Relaxed surfaces of Cs2MgH4 (I4/mmm)

Miller indices refer to the conventional cell with roughly a = 4.3 Å, c = 14.6 Å. A slab's termination, or an adsorbate's site, needn't be the most stable one. Unless it was free, the lattice is the bulk crystal's, which may come from another functional.

A (001) slab (4 Cs, 8 H and 2 Mg atoms), relaxed in r2SCAN+rVV10:
14
Lattice="4.2524 0 0 0 4.2524 0 0 0 28.0492" pbc="T T F"
Cs 0 0 8.183
H 2.126 2.126 8.424
H 2.126 0 10.358
H 0 2.126 10.358
Mg 2.126 2.126 10.356
H 2.126 2.126 12.292
Cs 0 0 12.538
Cs 2.126 2.126 15.511
H 0 0 15.758
Mg 0 0 17.694
H 2.126 0 17.692
H 0 2.126 17.692
H 0 0 19.625
Cs 2.126 2.126 19.867

A (211) slab (24 Cs, 48 H and 12 Mg atoms), relaxed in r2SCAN+rVV10:
84
Lattice="9.5086 0 0 -3.8034 14.7631 0 0 0 27.6952" pbc="T T F"
Cs -0.084 5.096 8.351
Cs 2.801 12.695 8.422
H -2.274 14.739 8.353
H 2.921 9.201 8.595
H 2.877 5.86 8.754
H -0.118 2.109 9.096
H -1.883 7.308 9.179
H 4.878 0.011 9.304
Mg 0.022 0.181 9.438
Mg 2.624 7.581 9.396
H 5.476 12.936 9.456
Cs 2.948 2.171 9.58
Cs 5.832 9.697 9.588
H 0.919 7.476 10.132
H 7.657 0.163 10.228
Cs 5.699 5.322 10.212
Cs -0.986 12.855 10.201
H -0.969 9.59 10.773
H 5.692 2.271 10.926
H 3.768 7.642 10.917
Mg -1.003 7.655 10.897
Mg 5.744 0.324 10.985
H 0.943 0.311 11.167
H -0.929 5.684 11.154
H 1.949 13.098 11.268
Cs 1.81 10.006 11.722
Cs 8.502 2.585 11.839
H 6.615 7.743 11.849
H 3.803 0.404 12.004
Cs 1.862 5.554 12.242
Cs 4.743 12.994 12.345
H 4.746 9.792 12.469
H 1.928 2.462 12.687
Mg 4.765 7.886 12.817
Mg 1.957 0.526 12.929
H 4.742 5.943 12.931
H -0.012 7.855 12.865
H 6.682 0.51 13.035
H -1.874 13.347 13.136
Cs -1.917 10.131 13.55
Cs 4.775 2.763 13.655
H 2.844 7.976 13.727
H 0.009 0.63 13.968
Cs 7.586 5.844 14.04
Cs 0.966 13.238 14.145
H 0.923 10.023 14.56
H 5.679 8.097 14.66
H 2.865 0.752 14.83
H 7.619 2.664 14.764
Mg 0.896 8.081 14.766
Mg 7.596 0.721 14.878
H 0.925 6.144 15.008
H 3.811 13.578 15.227
Cs 3.815 10.376 15.35
Cs 0.99 3.052 15.453
H -0.95 8.203 15.691
H 5.747 0.864 15.846
Cs 3.859 6.021 15.856
Cs -2.761 13.364 15.974
H 6.608 10.272 16.427
H 3.782 2.922 16.542
H 1.91 8.295 16.528
Mg 6.617 8.283 16.711
Mg 3.856 0.951 16.799
H 8.594 0.964 16.778
H 6.669 6.335 16.769
H 0.018 13.779 16.922
Cs 6.662 3.284 17.483
H 4.704 8.443 17.467
Cs 0.035 10.514 17.494
H 1.933 1.13 17.563
Cs -0.096 6.435 18.116
Cs 2.726 13.673 18.108
H 3.081 10.434 18.239
Mg 0.228 1.025 18.299
Mg 2.831 8.426 18.257
H -2.025 8.595 18.391
H 4.735 1.299 18.516
H 2.97 6.498 18.599
H -0.024 2.746 18.942
H 5.636 14.168 19.101
Cs 2.936 3.51 19.345
H 1.323 8.631 19.342
Cs 5.757 10.674 19.274

A (116) slab (12 Cs, 24 H and 6 Mg atoms), relaxed in r2SCAN+rVV10:
42
Lattice="6.0138 0 0 0 11.617 0 0 0 29.2305" pbc="T T F"
Cs 0.016 3.212 8.145
H 3.128 3.463 8.448
H 1.357 5.54 9.133
Mg 2.723 4.51 9.965
Cs 3.035 0.855 10.087
H 0.02 1.072 10.257
H 1.476 3.361 10.908
H 4.525 3.426 10.858
H 3.105 5.799 11.314
Cs 6.008 5.997 11.589
Mg 5.998 2.261 11.795
Cs 0.023 10.206 11.954
H 3.028 10.361 12.182
H 1.506 1.106 12.742
H 4.531 1.111 12.738
H 0.019 3.525 13.285
Cs 3.032 3.628 13.492
Mg 3.02 11.551 13.685
Cs 3.026 7.862 13.818
H 0.022 8.012 14.038
H 1.522 10.391 14.617
H 4.528 10.393 14.614
H 3.028 1.155 15.193
Cs 0.019 1.305 15.413
Mg 0.013 9.234 15.546
Cs 0.025 5.539 15.739
H 3.026 5.643 15.946
H 1.524 8.057 16.492
H 4.513 8.062 16.488
H 0.021 10.424 17.048
Cs 3.03 10.579 17.276
Mg 2.991 6.906 17.435
Cs 3.001 3.17 17.642
H 0.098 3.369 17.917
H 4.483 5.807 18.322
H 1.519 5.742 18.372
H 3.027 8.096 18.974
Cs 0.028 8.313 19.144
Mg 5.73 4.658 19.266
H 4.364 3.627 20.097
H 0.121 5.705 20.782
Cs 3.023 5.956 21.086

A (110) slab (8 Cs, 16 H and 4 Mg atoms), relaxed in r2SCAN+rVV10:
28
Lattice="6.0138 0 0 -3.0069 7.32 0 0 0 28.4075" pbc="T T F"
H 1.496 0 8.475
Cs 2.976 2.208 9.531
Cs -0.031 5.112 9.531
H -0.105 1.893 9.739
H 2.902 5.427 9.739
Mg 0.23 0 9.864
H 4.509 0 11.175
H 1.529 0 11.298
H 3.009 1.947 12.635
H 0.002 5.373 12.635
Mg 3.044 0 12.66
Cs -0.008 2.19 12.738
Cs 2.999 5.13 12.738
H 1.51 0 14.222
H 4.517 0 14.185
Mg 0.037 0 15.747
Cs 2.999 2.19 15.67
Cs -0.008 5.13 15.67
H 0.002 1.947 15.772
H 3.009 5.373 15.772
H 4.536 0 17.109
H 1.502 0 17.233
Mg 3.237 0 18.544
H 2.902 1.893 18.668
H -0.105 5.427 18.668
Cs -0.031 2.208 18.877
Cs 2.976 5.112 18.877
H 4.503 0 19.933

A (114) slab (10 Cs, 20 H and 5 Mg atoms), relaxed in r2SCAN+rVV10:
35
Lattice="6.0138 0 0 3.0069 9.4736 0 0 0 28.4343" pbc="T T F"
Cs 6.003 3.948 8.137
H 2.881 4.307 8.398
H 4.699 6.453 8.663
Mg 3.319 5.624 9.659
Cs 2.96 2.078 10.49
H 5.977 2.284 10.647
H 2.914 7.131 10.736
H 4.529 4.662 10.828
H 7.481 4.701 10.785
Cs 6.034 7.361 10.995
Mg 6.02 3.747 11.912
Cs 5.988 0.165 12.786
H 2.979 0.348 12.97
H 1.486 2.793 13.066
H 4.486 2.793 13.067
H 5.98 5.266 13.139
Cs 2.969 5.418 13.303
Mg 2.994 1.839 14.217
Cs 5.976 7.732 15.131
H 2.973 7.885 15.295
H 1.486 0.884 15.368
H 4.486 0.884 15.367
H 2.979 3.329 15.464
Cs 5.988 3.512 15.648
Mg 3.013 9.404 16.522
Cs 3.027 5.79 17.44
H 4.475 8.45 17.649
H 7.536 8.489 17.607
H 5.92 6.019 17.698
H 5.977 1.393 17.787
Cs 2.96 1.599 17.944
Mg 6.326 7.527 18.775
H 7.706 6.698 19.772
H 5.887 8.844 20.036
Cs 2.996 9.203 20.297

A (310) slab (16 Cs, 32 H and 8 Mg atoms), relaxed in r2SCAN+rVV10 with the first 16 atoms held:
56
Lattice="9.9393 0 0 0.8428 9.9035 0 0 0 27.1377" pbc="T T F"
H 7.665 2.476 12.224
H 3.117 7.428 12.224
Mg 9.03 0.99 12.897
H 0.514 2.298 12.897
Cs 2.88 4.471 12.897
Cs 6.083 7.413 12.897
H 8.448 9.586 12.897
H 5.846 4.457 13.569
H 1.298 9.408 13.569
Cs 5.609 1.5 14.241
Cs 8.812 4.442 14.241
H 1.238 6.615 14.241
Mg 2.662 7.923 14.241
H 4.086 9.231 14.241
H 8.575 1.486 14.914
H 4.027 6.437 14.914
H 8.826 1.212 8.316
Cs 3.772 3.371 8.817
Cs 7.103 6.431 8.817
H 1.578 1.185 8.96
H 9.467 8.432 8.96
Mg 0.891 9.851 9.099
H 6.634 3.599 9.608
H 2.191 8.435 9.778
Cs 6.61 0.574 10.015
Cs 9.649 3.366 10.015
H 2.29 5.608 9.971
H 5 8.097 9.971
Mg 3.454 7.061 10.36
H 4.904 5.482 10.862
H 9.509 0.469 10.981
H 4.824 2.663 11.504
Mg 6.283 3.98 11.507
H 7.719 5.322 11.504
Cs 2.582 0.494 11.58
Cs 10.071 7.373 11.58
Cs 1.588 1.549 15.535
Cs 9.103 8.452 15.535
H 3.942 3.611 15.62
Mg 5.425 4.915 15.63
H 6.849 6.282 15.62
H 6.74 3.483 16.231
H 2.183 8.444 16.239
H 6.615 0.666 16.878
H 9.557 3.369 16.878
Mg 8.112 1.99 17.032
Cs 2.012 5.446 16.992
Cs 5.185 8.36 16.992
H 9.457 0.525 17.379
H 4.986 5.393 17.527
Mg 1.536 9.148 17.982
Cs 4.773 2.439 18.358
Cs 7.947 5.355 18.358
H 2.265 0.012 18.541
H 10.579 7.648 18.541
H 7.566 2.584 18.762

A (111) slab (16 Cs, 32 H and 8 Mg atoms), relaxed in r2SCAN+rVV10:
56
Lattice="6.0138 0 0 -3.0069 14.9457 0 0 0 29.6343" pbc="T T F"
H 4.419 0.393 8.461
Cs 0.046 12.914 8.995
H 3.146 13.277 9.218
Mg 5.751 0.087 9.763
Cs 3.012 2.294 10.005
H 1.477 7.469 9.997
H 0.097 1.943 10.062
Cs 0.019 5.075 10.604
H 3.112 5.362 10.825
H -1.472 14.73 11.1
H 1.486 14.695 11.195
Mg 2.759 7.17 11.352
H 3.106 9.032 11.624
Cs 0.012 9.332 11.581
Cs 3.041 12.215 12.065
H 0.026 12.478 12.068
Mg -0.021 14.389 12.519
H 4.516 6.888 12.66
H 1.473 6.869 12.766
H 3.029 1.35 12.94
Cs 0.028 1.561 13.068
Cs 3.03 4.427 13.708
H 0.013 4.682 13.667
H 1.514 14.049 14.037
H -1.494 14.053 14.01
Mg -0.024 6.57 14.134
H 0.012 8.481 14.499
Cs 3.029 8.69 14.641
Cs 0.022 11.611 14.993
H 3.019 11.82 15.135
Mg 2.983 13.731 15.5
H 1.513 6.248 15.625
H 4.521 6.253 15.597
Cs 3.03 0.929 15.926
H 0.013 0.674 15.967
Cs 0.028 3.794 16.566
H 3.029 4.006 16.694
H -1.533 13.433 16.868
H 1.509 13.413 16.974
Mg 2.986 5.913 17.115
H 3.032 7.824 17.567
Cs 0.034 8.086 17.57
H 0.099 11.269 18.01
Cs 3.019 10.969 18.054
Mg -0.248 13.132 18.282
H 4.492 5.606 18.44
H 1.535 5.571 18.534
H 0.105 14.939 18.809
Cs 0.019 0.281 19.03
Cs 3.012 3.062 19.629
H 0.097 3.413 19.572
H -1.53 12.833 19.637
Mg -0.263 5.268 19.871
H 0.139 7.024 20.416
Cs 3.053 7.387 20.639
H 4.419 4.963 21.174

A (213) slab (24 Cs, 48 H and 12 Mg atoms), relaxed in r2SCAN+rVV10:
84
Lattice="9.5086 0 0 -1.9017 15.7124 0 0 0 27.0116" pbc="T T F"
H -0.597 8.807 7.941
H -0.296 15.246 8.529
H -0.12 1.73 8.582
Cs 5.702 5.416 8.793
Cs 1.987 9.981 8.908
Cs 4.709 13.581 8.918
Cs 2.85 2.051 8.993
H 3.849 7.714 9.122
H 4.833 0.006 9.342
Mg 0.041 0.076 9.441
Mg 8.392 7.853 9.363
H 8.532 6.017 9.51
H 6.654 8.131 9.972
H 7.318 13.94 9.991
H 4.713 10.357 10.05
H 7.613 0.358 10.233
H 5.623 2.638 10.282
Cs 1.943 6.081 10.637
Mg 4.74 8.496 10.691
H -0.006 8.452 10.78
Cs 7.555 10.979 10.8
Cs 0.944 14.079 10.787
Mg 5.719 0.741 10.869
Cs 8.503 3.104 10.963
H 0.937 0.704 11.076
H 4.817 6.627 11.412
H 2.831 8.79 11.584
H 0.974 10.929 11.64
H 3.821 14.586 11.639
H 3.778 1.063 11.851
H 1.908 3.216 11.928
Mg 0.968 9.185 12.521
H 5.72 9.172 12.509
Cs 7.565 6.806 12.586
Cs 3.803 11.568 12.641
Mg 1.917 1.409 12.703
Cs 6.593 14.765 12.747
H 6.657 1.452 12.786
Cs 4.741 3.764 12.837
H 0.961 7.334 13.13
H -0.937 9.513 13.36
H -0.005 15.321 13.437
H 6.661 11.7 13.575
H -0.013 1.796 13.652
H 7.597 3.974 13.881
Cs 3.817 7.545 14.175
H 1.901 9.857 14.225
Mg 6.641 9.899 14.309
Cs 0.063 12.256 14.265
Cs 0.993 4.503 14.426
Cs 2.853 15.453 14.371
H 2.838 2.137 14.502
Mg 7.59 2.124 14.49
H 6.649 8.093 15.083
H 4.78 10.246 15.161
H 7.584 0.38 15.372
H 5.727 2.519 15.428
H 2.835 12.435 15.373
H 3.741 4.681 15.6
H 7.621 10.605 15.935
Cs 0.055 8.205 16.049
Mg 2.838 10.568 16.142
Cs 1.003 0.33 16.211
H 8.564 2.857 16.232
Cs 5.712 12.942 16.224
Mg 3.818 2.813 16.32
Cs 6.615 5.228 16.374
H 2.934 8.67 16.729
H 0.945 10.951 16.778
H 3.845 0.952 16.961
H 1.904 3.178 17.039
H -0.662 13.081 17.02
H 0.026 5.292 17.501
Mg 0.166 3.455 17.648
Mg -0.992 11.232 17.57
H 3.725 11.303 17.669
H 4.709 3.594 17.889
Cs 5.707 9.257 18.019
Cs 6.571 1.328 18.104
Cs 1.948 13.44 18.094
Cs 2.856 5.892 18.219
H -0.831 9.579 18.43
H 6.952 11.775 18.483
H 9.155 2.502 19.07

A (113) slab (18 Cs, 36 H and 9 Mg atoms), relaxed in r2SCAN+rVV10:
63
Lattice="6.0138 0 0 3.0069 17.1961 0 0 0 29.1797" pbc="T T F"
Cs 5.995 15.305 8.264
H 1.675 0.652 8.467
H 2.876 15.683 8.498
Cs 2.991 6.032 9.505
Mg 3.307 17.163 9.568
H 5.878 6.387 9.768
H 1.681 8.545 9.773
H 5.92 1.615 10.434
Cs 3.022 1.874 10.632
H 7.486 16.415 10.795
Mg 6.323 7.83 10.866
Cs 2.959 13.768 10.862
H 4.527 16.374 10.852
H 5.977 13.998 10.991
H 5.919 9.447 11.757
Cs 3.03 9.714 11.969
Mg 6.019 15.62 12.041
Cs 5.974 4.399 12.11
H 1.531 7.011 12.131
H 4.466 7.044 12.09
H 2.971 4.613 12.231
H 2.974 0.096 13.052
Cs 5.976 0.265 13.197
Mg 3.02 6.246 13.32
H 4.483 14.83 13.322
H 7.5 14.832 13.316
Cs 5.989 12.197 13.405
H 2.979 12.399 13.56
H 2.973 7.901 14.358
Cs 5.976 8.073 14.504
H 1.485 5.443 14.592
H 4.492 5.444 14.588
Mg 2.995 14.041 14.59
Cs 2.969 2.813 14.675
H 5.98 2.986 14.822
H 2.979 15.684 15.62
Cs 5.989 15.886 15.775
Mg 6.027 4.641 15.86
H 4.483 13.253 15.858
H 7.5 13.251 15.863
Cs 2.969 10.622 15.983
H 5.981 10.791 16.128
H 5.978 6.274 16.948
H 4.538 3.876 17.049
H 1.459 3.843 17.09
Cs 2.967 6.488 17.07
Mg 6.019 12.463 17.139
Cs 6.036 1.173 17.21
H 2.912 1.44 17.422
H 5.977 14.085 18.189
Mg 3.317 3.057 18.313
H 4.527 11.709 18.327
Cs 2.959 14.315 18.318
H 7.486 11.668 18.385
Cs 6.029 9.012 18.548
H 2.914 9.272 18.746
H 4.688 2.341 19.407
H 2.871 4.5 19.411
Mg 3.307 10.92 19.611
Cs 5.998 4.855 19.675
H 4.682 10.235 20.713
H 2.876 12.399 20.681
Cs 5.995 12.778 20.916

A (112) slab (8 Cs, 16 H and 4 Mg atoms), relaxed in r2SCAN+rVV10:
28
Lattice="6.0138 0 0 0 7.9136 0 0 0 27.5055" pbc="T T F"
H 1.664 0.567 8.5
Cs 2.981 5.965 8.619
H 5.877 6.344 8.849
Mg 0.3 0.036 9.699
H 5.921 1.783 10.321
Cs 3.025 2.074 10.459
H 4.467 7.383 11.022
H 1.53 7.352 11.073
Cs 5.975 4.775 11.48
H 2.973 5.008 11.557
Mg 3.021 6.791 12.363
H 2.974 0.677 13.12
Cs 5.976 0.861 13.243
H 4.491 6.2 13.75
H 1.484 6.199 13.756
Cs 2.969 3.625 14.263
H 5.981 3.809 14.385
Mg 0.014 5.609 15.142
H 5.98 7.391 15.949
Cs 2.968 7.625 16.026
H 4.537 5.047 16.433
H 1.461 5.017 16.483
Cs 0.018 2.412 17.046
H 2.915 2.703 17.184
Mg 3.307 4.45 17.807
H 2.87 6.055 18.656
Cs 5.988 6.435 18.887
H 4.671 3.919 19.005

A (314) slab (18 Cs, 36 H and 9 Mg atoms), relaxed in r2SCAN+rVV10 with the first 27 atoms held:
63
Lattice="7.9136 0 0 2.285 13.2516 0 0 0 27.8946" pbc="T T F"
Cs 3.617 0.741 11.977
H 6.2 2.342 12.095
H 4.982 7.328 12.06
H 7.342 8.968 12.095
H 9.702 10.608 12.131
Cs 0.869 3.944 12.214
Mg 6.771 7.02 12.727
Cs 4.76 10.096 13.239
H 3.84 3.432 13.322
H 6.2 5.071 13.358
H 8.56 6.711 13.393
H 7.342 11.697 13.358
Cs 7.64 0.047 13.477
Mg 5.629 3.123 13.989
Cs 3.617 6.199 14.501
H 5.057 1.175 14.62
H 6.2 7.801 14.62
H 4.982 12.786 14.584
H 7.417 2.815 14.656
Cs 8.783 9.402 14.739
Mg 6.771 12.478 15.251
Cs 2.475 2.302 15.763
H 3.84 8.89 15.846
H 5.057 3.904 15.882
H 6.2 10.53 15.882
H 8.56 12.17 15.918
Cs 7.64 5.505 16.001
Cs 7.311 12.429 8.18
Cs 1.898 2.427 8.318
H 6.179 5.626 8.302
H 7.414 0.701 8.461
H 8.473 7.197 8.484
Mg 7.841 5.529 9.126
Cs 6.09 8.459 9.305
H 4.891 1.748 9.499
H 1.716 4.937 9.543
H 7.383 3.46 9.665
H 8.472 10.285 9.698
Cs 3.083 11.73 9.784
Mg 6.775 1.606 10.144
Cs 4.71 4.594 10.613
H 6.069 11.25 10.689
H 0.722 1.22 10.834
H 8.488 12.865 10.838
H 7.337 6.237 10.907
Cs 1.992 7.837 10.86
Mg 7.891 10.915 11.464
Mg 5.649 8.513 16.583
H 5.017 6.61 17.03
Cs 3.627 11.601 16.973
H 3.908 0.016 17.105
H 7.528 8.304 17.165
H 2.777 5.048 17.326
Cs 6.673 1.672 17.509
Mg 4.592 4.605 17.592
H 3.99 2.71 18.189
H 5.012 9.362 18.24
Cs 2.606 7.685 18.422
H 1.598 0.907 18.522
H 6.15 4.451 18.508
Cs 7.433 10.901 18.644
Mg 3.408 1.041 18.743
H 4.467 0.206 19.919

A (100) slab (10 Cs, 20 H and 5 Mg atoms), relaxed in r2SCAN+rVV10:
35
Lattice="4.2524 0 0 0 14.6401 0 0 0 24.8847" pbc="T T F"
H 0 1.892 8.145
Cs 0 5.082 8.137
Cs 0 9.559 8.137
H 0 12.748 8.145
H 2.126 7.32 8.219
Mg 0 0 8.418
H 2.126 0 8.436
H 2.126 5.365 10.236
Mg 2.126 7.32 10.245
H 2.126 9.275 10.236
Cs 2.126 2.176 10.308
H 0 7.32 10.269
Cs 2.126 12.464 10.308
H 0 0 10.401
Mg 0 0 12.442
H 2.126 0 12.442
H 0 1.955 12.442
Cs 0 5.147 12.442
H 2.126 7.32 12.442
Cs 0 9.493 12.442
H 0 12.686 12.442
H 0 0 14.484
Cs 2.126 2.176 14.577
H 2.126 5.365 14.648
H 0 7.32 14.615
Mg 2.126 7.32 14.64
H 2.126 9.275 14.648
Cs 2.126 12.464 14.577
H 2.126 0 16.449
Mg 0 0 16.467
H 0 1.892 16.74
Cs 0 5.082 16.748
H 2.126 7.32 16.665
Cs 0 9.559 16.748
H 0 12.748 16.74
